Relaxed surfaces of Th4TiMoGe4N14 (P-4)

Miller indices refer to the conventional cell with roughly a = 8.0 Å, c = 5.2 Å. A slab's termination, or an adsorbate's site, needn't be the most stable one. Unless it was free, the lattice is the bulk crystal's, which may come from another functional.

A (201) slab (16 Ge, 4 Mo, 56 N, 16 Th and 4 Ti atoms), relaxed in r2SCAN with the first 37 atoms held:
96
Lattice="8.061 0 0 0 13.2808 0 0 0 28.1848" pbc="T T F"
Ge 6.969 6.814 11.877
Th 5.461 9.715 12.025
N 4.03 11.744 12.047
Th 6.847 3.01 12.248
N 0.63 1.06 12.333
N 1.349 11.26 12.47
N 1.072 3.944 12.665
Mo 4.03 5.942 12.687
N 5.323 7.264 12.713
Ti 0 12.582 12.687
N 5.226 1.224 12.807
N 4.813 4.31 13.067
Th 1.214 8.94 13.177
Th 2.6 2.102 13.299
N 0 6.779 13.327
Ge 2.857 11.759 13.432
Ge 1.092 5.39 13.742
N 2.738 6.314 13.956
N 6.989 9.589 13.969
N 3.248 10.073 14.216
N 7.431 12.703 14.477
N 2.835 13.204 14.511
N 6.712 2.938 14.672
Ge 5.204 3.998 14.901
Ge 6.969 11.008 15.08
Th 5.461 0.628 15.229
N 4.03 2.658 15.251
N 0.63 5.254 15.536
Th 6.847 7.204 15.451
N 1.349 2.173 15.673
Ti 0 3.495 15.89
N 1.072 8.138 15.869
Mo 4.03 10.136 15.89
N 5.323 11.458 15.916
N 5.226 5.418 16.01
N 4.813 8.504 16.27
Th 1.214 13.134 16.38
N 3.012 1.335 7.926
Ge 7.629 2.685 8.145
N 7.981 4.5 8.17
N 6.846 7.93 8.239
N 5.084 3.299 8.624
Th 6.132 5.677 8.664
Ge 5.357 8.763 8.791
N 4.106 3.979 8.915
N 4.256 7.392 8.968
N 0.615 10.297 9.191
Th 7.051 11.969 9.241
Mo 3.886 1.752 9.276
N 1.29 6.986 9.53
Ti 0.139 8.492 9.471
N 5.181 10.345 9.574
N 4.954 0.179 9.805
N 0.989 12.9 9.801
N 7.88 2.536 10.071
Th 1.304 4.623 10.06
Th 2.514 11.158 10.132
Ge 2.9 7.512 10.177
Ge 1.061 1.253 10.544
N 2.659 2.173 10.778
N 6.994 5.331 10.82
N 3.242 5.852 11.085
N 7.389 8.521 11.263
N 2.834 8.971 11.314
N 6.674 11.958 11.555
Ge 5.175 13.128 11.604
Th 2.604 6.326 16.434
Ge 2.857 2.668 16.644
N 7.927 10.85 16.713
Ge 1.082 9.478 17.083
N 2.642 10.682 17.065
N 6.94 0.451 17.288
N 3.083 0.981 17.491
N 7.425 3.546 17.722
N 2.806 4.115 17.733
N 6.69 7.261 17.845
Ge 5.154 8.264 18.11
Ge 6.873 1.892 18.42
Th 5.467 4.94 18.363
N 3.959 6.955 18.547
Th 6.588 11.642 18.481
N 1.376 6.276 18.635
N 1.282 9.054 18.928
N 5.2 2.407 19.018
N 5.08 9.865 18.951
Mo 3.951 1.047 19.15
Ti 7.897 7.089 19.246
Th 1.003 4.096 19.345
N 0.96 12.257 19.27
Th 2.925 10.785 19.373
N 4.575 12.613 19.391
Ge 2.517 7.491 19.649
Ge 1.145 0.612 19.941
N 7.999 1.888 19.862
N 7.231 5.479 19.883
N 2.667 1.459 20.429

A (100) slab (16 Ge, 4 Mo, 56 N, 16 Th and 4 Ti atoms), relaxed in r2SCAN with the first 44 atoms held:
96
Lattice="8.061 0 0 0 10.5546 0 0 0 31.742" pbc="T T F"
N 5.323 4.211 12.623
N 5.323 9.488 12.623
N 6.989 1.601 13.036
Ge 6.969 5.076 13.014
N 6.989 6.878 13.036
Ge 6.969 10.353 13.014
N 3.248 1.066 13.133
N 3.248 6.344 13.133
Th 1.214 2.597 13.271
Th 1.214 7.874 13.271
N 7.431 4.095 14.522
N 7.431 9.372 14.522
Th 5.461 2.68 14.657
Th 5.461 7.957 14.657
Ge 2.857 0.201 14.779
N 2.835 3.676 14.799
Ge 2.857 5.479 14.779
N 2.835 8.953 14.799
N 1.349 1.183 15.241
N 1.349 6.46 15.241
Ti 0 0 15.871
N 4.03 1.054 15.871
Ti 0 5.277 15.871
N 4.03 6.331 15.871
N 6.712 1.183 16.501
N 6.712 6.46 16.501
N 5.226 3.676 16.943
N 5.226 8.953 16.943
Ge 5.204 0.201 16.963
Ge 5.204 5.479 16.963
Th 2.6 2.68 17.085
Th 2.6 7.957 17.085
N 0.63 4.095 17.22
N 0.63 9.372 17.22
Th 6.847 2.597 18.471
Th 6.847 7.874 18.471
N 4.813 1.066 18.609
N 4.813 6.344 18.609
N 1.072 1.601 18.706
Ge 1.092 5.076 18.728
N 1.072 6.878 18.706
Ge 1.092 10.353 18.728
N 2.738 4.211 19.119
N 2.738 9.488 19.119
N 3.267 1.006 8.051
Ti 0.193 0.375 8.395
N 6.485 0.672 8.569
Ge 4.662 0.066 8.696
N 1.909 4.976 9.048
N 0.563 9.23 9.039
N 4.712 8.855 9.192
Th 2.874 2.847 9.291
N 5.183 3.57 9.297
Ge 5.603 5.245 9.45
N 7.136 6.092 9.364
Th 2.647 7.52 9.441
N 0.783 1.362 10.009
Ge 0.598 5.359 10.266
Th 6.593 8.091 10.439
N 4.469 6.275 10.45
N 4.525 1.055 10.573
Th 6.584 2.291 10.625
Ge 1.112 10.169 10.596
N 1.138 6.973 11.012
N 2.615 9.355 11.223
N 2.751 3.718 11.632
N 7.938 4.175 11.584
N 7.98 9.562 11.778
Mo 3.85 5.093 11.911
Mo 3.956 10.487 11.863
Mo 4.211 10.37 19.831
Mo 4.105 5.21 19.879
N 0.081 4.285 19.964
N 5.31 8.995 20.11
N 0.123 9.452 20.158
N 5.446 4.077 20.519
N 6.923 1.696 20.73
Ge 6.949 4.892 21.146
Th 1.477 7.568 21.117
N 3.536 6.333 21.169
N 3.592 0.997 21.292
Th 1.468 2.814 21.303
Ge 7.463 0.082 21.476
N 7.278 6.64 21.733
Th 5.414 2.242 22.301
Ge 2.458 10.522 22.292
N 0.925 0.815 22.378
N 2.878 8.847 22.445
N 3.349 3.577 22.55
Th 5.187 8.124 22.451
N 7.498 3.952 22.703
N 6.152 10.253 22.694
Ge 3.399 5.344 23.046
N 1.576 5.949 23.173
Ti 7.868 5.652 23.347
N 4.794 6.283 23.691

A (121) slab (16 Ge, 4 Mo, 56 N, 16 Th and 4 Ti atoms), relaxed in r2SCAN with the first 37 atoms held:
96
Lattice="9.6348 0 0 -3.8537 11.9565 0 0 0 27.1459" pbc="T T F"
Th 5.375 2.673 11.494
Ti 5.781 6.522 11.487
Th 6.233 10.422 11.527
Ge 3.28 8.289 11.622
N 7.915 2.703 11.708
N 1.912 11.524 11.655
Th 2.138 5.099 11.832
N 3.468 1.195 12.081
N -0.605 5.642 12.135
Ge 0.06 11.392 12.064
N 1.832 7.501 12.381
N 1.184 2.838 12.522
N 4.286 9.381 12.645
N 9.224 0.328 13.039
Mo -0.482 2.174 12.975
N 4.007 4.055 13.073
N 5.902 6.598 13.382
N -0.483 8.082 13.763
N -2.739 10.022 13.83
N 0.211 11.168 13.902
N 5.801 1.576 14.048
Ge 4.978 5.162 14.114
Ge 1.317 7.767 14.101
Th 2.635 11.154 14.071
Th 3.343 1.727 14.503
Th -1.37 5.934 14.471
Ti -0.963 9.783 14.464
N 8.656 2.828 14.632
Ge -3.464 11.55 14.599
N 1.17 5.964 14.685
Th 5.028 8.36 14.809
Ge 6.805 2.696 15.041
N 6.359 4.456 15.058
N 2.286 8.903 15.111
N 4.722 10.762 15.357
N 4.074 6.099 15.498
N 1.396 0.685 15.622
Ge 5.409 1.172 7.84
N 3.536 1.374 8.126
N 1.028 3.189 8.064
N 3.986 4.729 8.06
Ge 4.852 10.524 8.059
Th 6.221 4.617 8.357
N 5.813 6.912 8.372
Ti 2.945 3.122 8.477
Th 3.471 6.914 8.66
N 1.381 11.294 8.705
Ge 0.561 4.72 8.825
N -0.885 8.576 8.787
Th -1.055 11.029 8.78
Ge 6.949 8.214 9.019
N 6.365 9.991 8.979
N 6.279 2.364 9.219
Th 8.751 1.778 9.309
N -1.133 4.339 9.32
N 1.392 6.051 9.646
N 4.2 11.521 9.658
N 2.55 8.934 10.022
Mo 2.504 10.815 10.014
N 1.024 0.734 10.235
N 3.005 3.337 10.409
N 6.247 4.805 10.806
N 3.969 6.68 10.913
Th -0.267 7.899 10.927
N 6.896 7.968 10.929
N -0.909 10.312 11.024
Ge 2.102 1.891 11.123
Ge 8.057 4.546 11.111
Mo 2.414 5.419 15.975
N 7.067 7.3 15.999
N 2.483 3.576 16.093
N -0.72 9.825 16.393
N 3.936 1.146 16.729
N 7.029 2.342 16.831
Th -0.142 2.404 17.014
N 2.346 11.407 17.082
Ge -1.692 8.403 17.174
Ge 4.18 11.044 17.151
Th 1.581 9.134 17.267
Ti 5.625 1.341 17.542
N -0.986 4.728 17.484
Th 6.163 4.914 17.478
N 1.908 6.138 17.586
Ge 3.196 2.673 17.66
N 3.948 9.208 17.7
Th -1.972 11.684 17.713
N 9.23 0.224 17.865
Ge 0.108 6.046 17.896
N -0.266 7.748 18.152
N 4.818 3.227 18.262
N -2.748 9.396 18.336
N 1.702 1.973 18.383
N 5.493 6.764 18.725
Mo 5.325 8.5 18.774
N 5.994 0.901 19.753
N 6.186 0.73 20.818

A (211) slab (16 Ge, 4 Mo, 56 N, 16 Th and 4 Ti atoms), relaxed in r2SCAN with the first 37 atoms held:
96
Lattice="9.6348 0 0 3.8537 11.9565 0 0 0 27.4057" pbc="T T F"
N 6.167 1.195 11.616
N 3.834 3.187 11.817
Th 6.292 3.655 11.926
N 7.803 7.501 11.916
Ge 8.318 9.238 12.024
Ge 7.547 0.319 12.405
Th 9.89 6.256 12.423
N 10.117 8.931 12.369
Mo 10.116 2.174 12.51
N 2.679 6.089 12.452
Th 4.607 9.997 12.55
Ge 2.83 4.278 12.843
Ge 6.355 6.817 12.769
N 10.613 3.883 13.011
Th 4.26 0.744 13.141
N 7.349 10.348 13.063
N 1.72 0.961 13.152
N 8.451 1.783 13.212
N 7.155 5.331 13.642
N 5.349 7.935 13.763
N 10.477 11.677 13.902
Ti 10.598 9.783 13.999
N 12.374 9.173 14.294
N 5.627 2.443 14.374
N 3.276 4.456 14.593
N 10.578 6.448 14.793
Th 3.402 6.916 14.902
N 4.913 10.762 14.892
Ge 1.574 0.543 15
N 3.373 0.235 15.345
Ge 4.657 3.58 15.382
N 9.423 9.35 15.429
Th 7 9.517 15.4
Th 7.497 1.302 15.527
Mo 7.226 5.435 15.487
Ge 3.464 10.078 15.746
Ge 9.574 7.539 15.819
Ti 6.79 3.391 8.084
N 7.104 5.118 8.168
N 12.801 10.002 8.586
N 3.158 0.438 8.719
N 8.277 2.428 8.664
N 6.27 8.853 8.694
N 10.712 4.134 8.854
N 10.722 11.712 9.127
Ge 11.201 5.803 9.225
Th 9.107 0.241 9.261
N 5.453 2.789 9.326
Ge 4.551 9.131 9.28
N 3.331 5.565 9.429
Mo 6.902 10.603 9.463
Th 3.083 2.886 9.612
Th 7.515 6.738 9.578
Ge 9.227 3.559 9.738
Ge 5.737 0.963 9.813
N 10.108 7.073 9.855
N 3.888 0.573 9.982
Th 10.911 9.527 10.063
N 8.457 9.805 10.257
N 5.428 10.79 10.459
N 10.213 2.103 10.672
N 3.913 8.374 10.83
N 8.368 4.66 10.933
Ti 3.874 6.486 10.972
N 5.652 5.882 11.322
N 12.404 11.142 11.451
N 0.571 1.617 16.055
N 8.465 4.25 16.051
N 5.511 5.091 16.141
N 7.687 7.179 16.094
Th 1.354 3.895 16.243
N 4.219 8.617 16.674
N 12.186 11.253 16.756
Ti 3.862 1.038 17.035
N 3.842 2.991 16.963
N 5.571 0.375 17.313
N 2.821 5.684 17.413
N 7.614 2.165 17.714
N 9.898 7.487 17.699
Ge 8.363 3.795 17.968
N 7.641 9.549 18.015
Th 10.423 10.409 18.029
Ge 11.52 6.949 18.18
N 10.086 3.37 18.316
Th 4.863 4.705 18.322
N 2.509 0.499 18.351
Th 9.59 0.864 18.351
Mo 4.272 8.539 18.547
N 7.207 5.039 18.638
Th 7.669 7.24 18.578
Ge 6.476 10.732 18.649
Ge 6.341 1.403 18.936
N 5.339 7.089 18.925
N 12.148 8.324 19.162
N 4.855 10.16 19.212
N 11.364 11.901 19.369
